Relaxed structures: C2/m Ga2O3(100) on Fm-3m MgO(100)

1 cell of Ga2O3(100) on 2 of MgO(100), with [010] along [011]; the film is strained by +1.9% and −2.6% in the plane and +0.5% along its normal. The learned potential PET-MAD placed the film on the substrate, for up to three pairs of terminations. DFT then relaxed up to 6 Å on each side of the interface, with the rest of the substrate held and the rest of the film rigid, and the same atoms of each slab alone.

The strained slab of C2/m Ga2O3(100) alone (16 Ga and 24 O atoms), relaxed in r2SCAN+rVV10:
40
Lattice="2.9591 0 0 0 5.9181 0 0 0 35.84" pbc="T T F"
O 0.003 5.703 6.944
O 0.003 3.148 6.965
Ga 1.483 4.429 7.221
Ga 0.004 1.461 7.795
O 1.483 1.449 8.891
O 1.483 4.457 9.111
Ga 0.004 4.419 10.165
Ga 1.483 1.551 10.841
O 0.004 0.144 11.044
O 0.004 2.78 10.975
O 1.483 1.363 12.863
O 1.484 4.595 12.951
Ga 0.004 5.838 13.037
Ga 1.482 2.971 13.826
O 0.003 2.927 14.903
O 0.004 0.059 14.967
Ga 1.483 0.018 16.043
Ga 0.003 3.067 16.833
O 1.482 4.311 16.917
O 1.483 1.624 17.007
O 0.003 2.848 18.834
O 0.004 0.162 18.922
Ga 1.484 1.405 19.007
Ga 0.003 4.456 19.797
O 1.483 1.545 20.937
O 1.482 4.413 20.874
Ga 0.004 1.503 22.014
Ga 1.482 4.553 22.804
O 0.003 5.797 22.887
O 0.003 3.11 22.977
O 1.486 4.332 24.795
O 1.486 1.693 24.866
Ga 0.005 2.923 25.009
Ga 1.485 0.054 25.679
O 0.005 0.014 26.733
O 0.004 3.024 26.959
Ga 1.483 3.012 28.057
Ga 0.002 0.045 28.625
O 1.482 1.325 28.891
O 1.482 4.688 28.912
